Relaxed structures from a DFT study of these cases:
- the reaction Cu* + Cl* + HBr(g) → CuBr* + HCl(g) at a top Cu atom (originally bonded to 4 Cl) on CuCl2(001)
- the reaction CuBr* + Cl* → Cu vacancy + CuClBr(g) at a top Cu atom (originally bonded to 4 Cl) on CuCl2(001)
- the reaction Cu* + 2 Cl* → Cu vacancy + CuCl2(g) at a top Cu atom (originally bonded to 4 Cl) on CuCl2(001)
- the reaction Cu* + 2 Cl* + HBr(g) → Cu vacancy + CuClBr(g) + HCl(g) at a top Cu atom (originally bonded to 4 Cl) on CuCl2(001)
- the etch reaction CuCl2(s) + HBr(g) → CuClBr(g) + HCl(g) of bulk CuCl2 (C2/m)
- a top Cu atom (originally bonded to 4 Cl) carrying 1 Br (the surface has 1 Cl fewer) on CuCl2(001)

They can include metastable forms and reference structures, such as a clean host or a free molecule. Learned potentials proposed many of the starting structures, and made any amorphous part.

A slab (1 Br, 59 Cl and 30 Cu atoms, net moment 30 μB), relaxed in r2SCAN+rVV10 with the first 30 atoms held:
90
Lattice="13.0369 0 0 -2.5868 12.7777 0 0 0 27.5" pbc="T T F"
Cl 9.778 0.508 6
Cl 6.129 1.36 6
Cl 2.48 2.212 6.001
Cl 11.868 3.064 6
Cl 8.219 3.916 6
Cl 4.57 4.767 6.001
Cl 0.921 5.619 6
Cl 10.309 6.471 6
Cl 6.66 7.323 6.001
Cl 3.011 8.175 6
Cl -0.638 9.027 6
Cl 8.75 9.879 6
Cl 5.101 10.73 6
Cl 1.452 11.582 6
Cl -2.197 12.434 6.001
Cu 4.473 0.582 7.36
Cu 0.824 1.434 7.36
Cu 10.212 2.286 7.36
Cu 6.563 3.138 7.36
Cu 2.914 3.989 7.36
Cu -0.735 4.841 7.36
Cu 8.653 5.693 7.36
Cu 5.004 6.545 7.36
Cu 1.355 7.397 7.36
Cu 10.743 8.249 7.36
Cu 7.094 9.1 7.36
Cu 3.445 9.952 7.36
Cu -0.204 10.804 7.36
Cu 9.184 11.656 7.36
Cu 5.535 12.508 7.36
Cl 12.208 0.655 8.721
Cl 8.557 1.507 8.719
Cl 4.909 2.359 8.72
Cl 1.26 3.209 8.721
Cl 10.648 4.062 8.72
Cl 6.998 4.916 8.721
Cl 3.349 5.765 8.721
Cl -0.299 6.617 8.72
Cl 9.093 7.465 8.718
Cl 5.43 8.325 8.712
Cl 1.79 9.174 8.72
Cl -1.86 10.025 8.72
Cl 7.525 10.885 8.713
Cl 3.88 11.728 8.72
Cl 0.232 12.58 8.72
Br 7.493 8.771 11.632
Cl 4.851 0.271 11.777
Cl 1.206 1.131 11.792
Cl 10.594 1.975 11.781
Cl 6.939 2.825 11.777
Cl 3.284 3.674 11.793
Cl -0.353 4.527 11.782
Cl 9.047 5.362 11.783
Cl 5.358 6.207 11.788
Cl 1.733 7.084 11.782
Cl 11.144 7.925 11.782
Cl 3.813 9.644 11.769
Cl 0.173 10.497 11.778
Cl 9.582 11.375 11.788
Cl 5.908 12.208 11.77
Cu 8.937 1.196 13.139
Cu 5.288 2.045 13.141
Cu 11.024 3.753 13.14
Cu 7.384 4.593 13.142
Cu 0.075 6.307 13.139
Cu 9.477 7.15 13.138
Cu 5.79 7.986 13.138
Cu 2.17 8.86 13.14
Cu -1.469 9.706 13.143
Cu 7.925 10.597 13.137
Cu 4.256 11.418 13.13
Cu 0.611 12.272 13.139
Cu 12.589 0.359 13.159
Cu 1.634 2.902 13.157
Cu 3.715 5.446 13.16
Cl 7.282 0.412 14.496
Cl 3.636 1.264 14.504
Cl -0.017 2.128 14.519
Cl 9.37 2.97 14.501
Cl 5.725 3.819 14.503
Cl 2.065 4.672 14.52
Cl 11.459 5.528 14.502
Cl 7.817 6.373 14.495
Cl 4.144 7.226 14.519
Cl 0.514 8.083 14.5
Cl 9.91 8.93 14.497
Cl 6.269 9.773 14.465
Cl 2.609 10.636 14.498
Cl -1.039 11.486 14.501
Cl 8.344 12.361 14.518

A slab (1 Br, 59 Cl and 30 Cu atoms, net moment 30 μB), relaxed in r2SCAN+rVV10 with the first 30 atoms held:
90
Lattice="13.0369 0 0 -2.5868 12.7777 0 0 0 27.5" pbc="T T F"
Cl 9.778 0.508 6
Cl 6.129 1.36 6
Cl 2.48 2.212 6.001
Cl 11.868 3.064 6
Cl 8.219 3.916 6
Cl 4.57 4.767 6.001
Cl 0.921 5.619 6
Cl 10.309 6.471 6
Cl 6.66 7.323 6.001
Cl 3.011 8.175 6
Cl -0.638 9.027 6
Cl 8.75 9.879 6
Cl 5.101 10.73 6
Cl 1.452 11.582 6
Cl -2.197 12.434 6.001
Cu 4.473 0.582 7.36
Cu 0.824 1.434 7.36
Cu 10.212 2.286 7.36
Cu 6.563 3.138 7.36
Cu 2.914 3.989 7.36
Cu -0.735 4.841 7.36
Cu 8.653 5.693 7.36
Cu 5.004 6.545 7.36
Cu 1.355 7.397 7.36
Cu 10.743 8.249 7.36
Cu 7.094 9.1 7.36
Cu 3.445 9.952 7.36
Cu -0.204 10.804 7.36
Cu 9.184 11.656 7.36
Cu 5.535 12.508 7.36
Cl 12.207 0.654 8.72
Cl 8.558 1.506 8.72
Cl 4.908 2.359 8.719
Cl 1.26 3.21 8.72
Cl 10.649 4.061 8.721
Cl 7 4.913 8.721
Cl 3.349 5.766 8.721
Cl -0.299 6.617 8.721
Cl 9.09 7.468 8.721
Cl 5.444 8.318 8.719
Cl 1.782 9.176 8.713
Cl -1.859 10.025 8.72
Cl 7.529 10.877 8.72
Cl 3.876 11.736 8.713
Cl 0.231 12.581 8.72
Br 3.842 9.627 11.633
Cl 4.845 0.284 11.773
Cl 1.2 1.126 11.776
Cl 10.592 1.984 11.791
Cl 6.943 2.829 11.781
Cl 3.289 3.68 11.777
Cl -0.365 4.527 11.79
Cl 9.034 5.38 11.783
Cl 5.396 6.218 11.784
Cl 1.706 7.063 11.786
Cl 11.12 7.936 11.78
Cl 7.494 8.78 11.783
Cl 0.16 10.5 11.772
Cl 9.561 11.35 11.777
Cl 5.932 12.229 11.786
Cu 12.583 0.348 13.138
Cu 5.288 2.05 13.142
Cu 1.635 2.901 13.139
Cu 7.375 4.606 13.14
Cu 3.733 5.447 13.143
Cu 9.463 7.161 13.14
Cu 5.825 8.005 13.138
Cu 2.139 8.84 13.138
Cu -1.481 9.711 13.141
Cu 7.918 10.562 13.143
Cu 4.274 11.452 13.136
Cu 0.608 12.274 13.132
Cu 8.94 1.21 13.159
Cu 11.022 3.756 13.154
Cu 0.063 6.299 13.159
Cl 7.28 0.438 14.519
Cl 3.633 1.266 14.498
Cl -0.014 2.118 14.503
Cl 9.371 2.981 14.517
Cl 5.72 3.826 14.503
Cl 2.075 4.672 14.503
Cl 11.451 5.526 14.519
Cl 7.81 6.382 14.502
Cl 4.168 7.225 14.497
Cl 0.491 8.08 14.517
Cl 9.899 8.938 14.502
Cl 6.26 9.784 14.497
Cl 2.618 10.626 14.465
Cl -1.041 11.49 14.497
Cl 8.346 12.341 14.502

A slab (1 Br, 59 Cl and 30 Cu atoms, net moment 30 μB), relaxed in r2SCAN+rVV10 with the first 30 atoms held:
90
Lattice="13.0369 0 0 -2.5868 12.7777 0 0 0 27.5" pbc="T T F"
Cl 9.778 0.508 6
Cl 6.129 1.36 6
Cl 2.48 2.212 6.001
Cl 11.868 3.064 6
Cl 8.219 3.916 6
Cl 4.57 4.767 6.001
Cl 0.921 5.619 6
Cl 10.309 6.471 6
Cl 6.66 7.323 6.001
Cl 3.011 8.175 6
Cl -0.638 9.027 6
Cl 8.75 9.879 6
Cl 5.101 10.73 6
Cl 1.452 11.582 6
Cl -2.197 12.434 6.001
Cu 4.473 0.582 7.36
Cu 0.824 1.434 7.36
Cu 10.212 2.286 7.36
Cu 6.563 3.138 7.36
Cu 2.914 3.989 7.36
Cu -0.735 4.841 7.36
Cu 8.653 5.693 7.36
Cu 5.004 6.545 7.36
Cu 1.355 7.397 7.36
Cu 10.743 8.249 7.36
Cu 7.094 9.1 7.36
Cu 3.445 9.952 7.36
Cu -0.204 10.804 7.36
Cu 9.184 11.656 7.36
Cu 5.535 12.508 7.36
Cl 12.204 0.656 8.718
Cl 8.556 1.507 8.719
Cl 4.907 2.359 8.718
Cl 1.257 3.212 8.717
Cl 10.645 4.064 8.718
Cl 6.997 4.915 8.718
Cl 3.348 5.767 8.718
Cl -0.301 6.62 8.718
Cl 9.086 7.471 8.719
Cl 5.439 8.322 8.72
Cl 1.79 9.174 8.719
Cl -1.86 10.026 8.718
Cl 7.53 10.877 8.721
Cl 3.881 11.729 8.719
Cl 0.231 12.582 8.718
Cl 4.866 0.261 11.743
Cl 1.217 1.116 11.728
Cl 10.595 1.97 11.743
Cl 6.951 2.82 11.742
Cl 3.303 3.668 11.729
Cl -0.354 4.529 11.737
Cl 9.036 5.382 11.746
Cl 1.74 7.084 11.744
Cl 11.123 7.934 11.746
Cl 0.182 10.488 11.743
Cl 5.394 6.22 11.751
Cl 7.458 8.801 11.817
Cl 3.838 9.633 11.766
Cl 9.578 11.339 11.75
Cl 5.924 12.186 11.766
Cu 12.604 0.347 13.093
Cu 8.936 1.199 13.105
Cu 5.296 2.04 13.102
Cu 1.648 2.892 13.086
Cu 11.032 3.747 13.1
Cu 7.383 4.596 13.103
Cu 3.73 5.435 13.095
Cu 0.084 6.301 13.1
Cu 9.476 7.151 13.114
Cu 2.168 8.861 13.106
Cu -1.472 9.708 13.104
Cu 4.257 11.42 13.117
Cu 0.619 12.267 13.1
Cu 5.815 7.972 13.155
Cu 7.945 10.577 13.153
Cl 7.272 0.433 14.466
Cl 3.633 1.268 14.458
Cl -0.004 2.124 14.451
Cl 9.379 2.97 14.465
Cl 5.726 3.818 14.462
Cl 2.072 4.662 14.452
Cl 11.468 5.522 14.462
Cl 7.83 6.358 14.479
Cl 4.142 7.193 14.478
Cl 0.517 8.076 14.464
Cl 9.928 8.922 14.479
Cl 2.588 10.644 14.466
Cl -1.036 11.488 14.46
Cl 8.377 12.372 14.477
Br 6.255 9.786 14.685

A slab (1 Br, 59 Cl and 30 Cu atoms, net moment 30 μB), relaxed in r2SCAN+rVV10 with the first 30 atoms held:
90
Lattice="13.0369 0 0 -2.5868 12.7777 0 0 0 27.5" pbc="T T F"
Cl 9.778 0.508 6
Cl 6.129 1.36 6
Cl 2.48 2.212 6.001
Cl 11.868 3.064 6
Cl 8.219 3.916 6
Cl 4.57 4.767 6.001
Cl 0.921 5.619 6
Cl 10.309 6.471 6
Cl 6.66 7.323 6.001
Cl 3.011 8.175 6
Cl -0.638 9.027 6
Cl 8.75 9.879 6
Cl 5.101 10.73 6
Cl 1.452 11.582 6
Cl -2.197 12.434 6.001
Cu 4.473 0.582 7.36
Cu 0.824 1.434 7.36
Cu 10.212 2.286 7.36
Cu 6.563 3.138 7.36
Cu 2.914 3.989 7.36
Cu -0.735 4.841 7.36
Cu 8.653 5.693 7.36
Cu 5.004 6.545 7.36
Cu 1.355 7.397 7.36
Cu 10.743 8.249 7.36
Cu 7.094 9.1 7.36
Cu 3.445 9.952 7.36
Cu -0.204 10.804 7.36
Cu 9.184 11.656 7.36
Cu 5.535 12.508 7.36
Cl 12.205 0.652 8.721
Cl 8.555 1.509 8.716
Cl 4.901 2.364 8.713
Cl 1.256 3.213 8.716
Cl 10.645 4.065 8.717
Cl 6.993 4.92 8.717
Cl 3.354 5.767 8.721
Cl -0.298 6.618 8.721
Cl 9.087 7.472 8.722
Cl 5.447 8.313 8.73
Cl 1.789 9.172 8.718
Cl -1.86 10.026 8.718
Cl 7.531 10.87 8.725
Cl 3.877 11.733 8.713
Cl 0.227 12.584 8.714
Cl 6.944 2.843 11.648
Cl 4.828 0.284 11.679
Cl 1.191 1.092 11.733
Cl 10.61 1.973 11.717
Cl 3.281 3.713 11.7
Cl -0.318 4.519 11.717
Cl 9.041 5.413 11.725
Cl 1.904 6.979 11.748
Cl 3.797 9.716 11.688
Cl 0.162 10.486 11.731
Cl 5.951 12.184 11.735
Cl 11.174 7.925 11.758
Cl 9.49 11.229 11.853
Cl 7.323 8.588 12.381
Cu 5.279 2.066 13.01
Cu 12.592 0.299 13.108
Cu 8.94 1.207 13.061
Cu 1.651 2.865 13.103
Cu 11.084 3.724 13.089
Cu 7.488 4.509 13.097
Cu 3.582 5.44 13.069
Cu 0.184 6.251 13.105
Cu 9.553 7.134 13.13
Cu 2.297 8.817 13.105
Cu -1.457 9.705 13.124
Cu 4.25 11.441 13.07
Cu 0.628 12.253 13.082
Cu 7.784 10.629 13.277
Cl 4.332 7.174 14.131
Cl 5.639 3.937 14.277
Cl 7.206 0.525 14.371
Cl 3.638 1.295 14.4
Cl -0.018 2.102 14.444
Cl 9.367 2.992 14.418
Cl 11.526 5.493 14.446
Cl 0.637 8.024 14.438
Cl 2.582 10.668 14.421
Cl 2.014 4.604 14.529
Cl -1.023 11.494 14.466
Cl 8.356 12.443 14.517
Cl 8.015 6.174 14.599
Cu 6.583 8.054 14.607
Cl 10.039 8.839 14.568
Cl 6.082 10.246 14.748
Br 6.46 7.801 16.924

A molecule (1 Br, 1 Cl and 1 Cu atoms, net moment 1 μB), relaxed in r2SCAN+rVV10:
3
pbc="F F F"
Cu 0.009 -0.007 -0.041
Cl 0.475 -0.142 -2.021
Br -0.484 0.149 2.061
